Tetragonal Zn7InN2 from first principles

This crystal was built from Mn7InN2 (P4/mmm; itself a constructed crystal) by replacing Mn by Zn.

We optimised the atoms and lattice with plane-wave PBEsol in GPAW, keeping the symmetry. For comparison we relaxed it with the machine-learned potential MACE-MPA-0.

Computing times, on virtual CPUs of a shared Intel Xeon server
Method | k-points | One run
PBEsol (GPAW) | 8×8×4 | 3.4 min on 8 CPUs
r2SCAN (VASP) | 8×8×4 | not given
MACE-MPA-0 | n/a | under 1 s on 1 CPU
One run is the wall time to compute the 10-atom cell from scratch, at fixed geometry with those k-points, plus any analysis of its bands, orbitals and charges, which differs between methods.

The cell's proportions changed by 29% as it relaxed. The density of states is a broadened average over interpolated bands, and can be 20% or more from the value at the Fermi level itself.

Property | Method and value
Formation energy (eV/atom) | PBEsol gives 0.247, MACE-MPA-0 gives 0.252
Volume per atom (Å³) | PBEsol gives 14.14, MACE-MPA-0 gives 14.79
Bulk modulus (GPa) | MACE-MPA-0 gives 76
Density of states at E_F (states/eV per atom) | PBEsol gives 0.31

It has no band gap in PBEsol. With 10×10×5 k-points in place of 8×8×4, PBEsol gives a density of states at E_F of 0.27 states/eV per atom.

At 0 K, MACE-MPA-0 finds it unstable, with imaginary vibration in a supercell of 40 atoms (down to 36i cm⁻¹). In PBEsol it is unstable against its elements.

Tetragonal, P4/mmm (No. 123), with a = 3.769 Å, c = 9.950 Å
N 2g (0, 0, 0.296)
Zn 1a (0, 0, 0), 1b (0, 0, 1/2), 1c (1/2, 1/2, 0), 4i (0, 1/2, 0.204)
In 1d (1/2, 1/2, 1/2)